Relaxed crystal structures

AlF3 (R-3c), relaxed in PBE:
{"group": "R-3c", "cell": {"a": 5.06, "c": 12.621}, "sites": [["Al", "6b", 0, 0, 0], ["F", "18e", 0.442, 0, 0.25]]}

AlF3 (Pm-3m), relaxed in PBE:
{"group": "Pm-3m", "cell": {"a": 3.642}, "sites": [["Al", "1a", 0, 0, 0], ["F", "3d", 0.5, 0, 0]]}

ArAl2F6 (Fd-3m), relaxed in PBE:
{"group": "Fd-3m", "origin": 2, "cell": {"a": 9.838}, "sites": [["Al", "16c", 0, 0, 0], ["F", "48f", 0.31, 0.125, 0.125], ["Ar", "8b", 0.375, 0.375, 0.375]]}

YAlF6 (Fm-3m), relaxed in PBE:
{"group": "Fm-3m", "cell": {"a": 8.023}, "sites": [["Al", "4a", 0, 0, 0], ["Y", "4b", 0.5, 0.5, 0.5], ["F", "24e", 0.2278, 0, 0]]}

YF3 (Pm-3m), relaxed in PBE:
{"group": "Pm-3m", "cell": {"a": 4.379}, "sites": [["Y", "1a", 0, 0, 0], ["F", "3d", 0.5, 0, 0]]}

LiBaAlF6 (F-43m), relaxed in PBE:
{"group": "F-43m", "cell": {"a": 7.907}, "sites": [["Al", "4a", 0, 0, 0], ["Li", "4b", 0.5, 0.5, 0.5], ["Ba", "4c", 0.25, 0.25, 0.25], ["F", "24f", 0.2326, 0, 0]]}

KMgAlF6 (F-43m), relaxed in PBE:
{"group": "F-43m", "cell": {"a": 7.759}, "sites": [["Al", "4a", 0, 0, 0], ["Mg", "4b", 0.5, 0.5, 0.5], ["K", "4c", 0.25, 0.25, 0.25], ["F", "24f", 0.2376, 0, 0]]}

LiSrAlF6 (F-43m), relaxed in PBE:
{"group": "F-43m", "cell": {"a": 7.686}, "sites": [["Al", "4a", 0, 0, 0], ["Li", "4b", 0.5, 0.5, 0.5], ["Sr", "4c", 0.25, 0.25, 0.25], ["F", "24f", 0.2371, 0, 0]]}
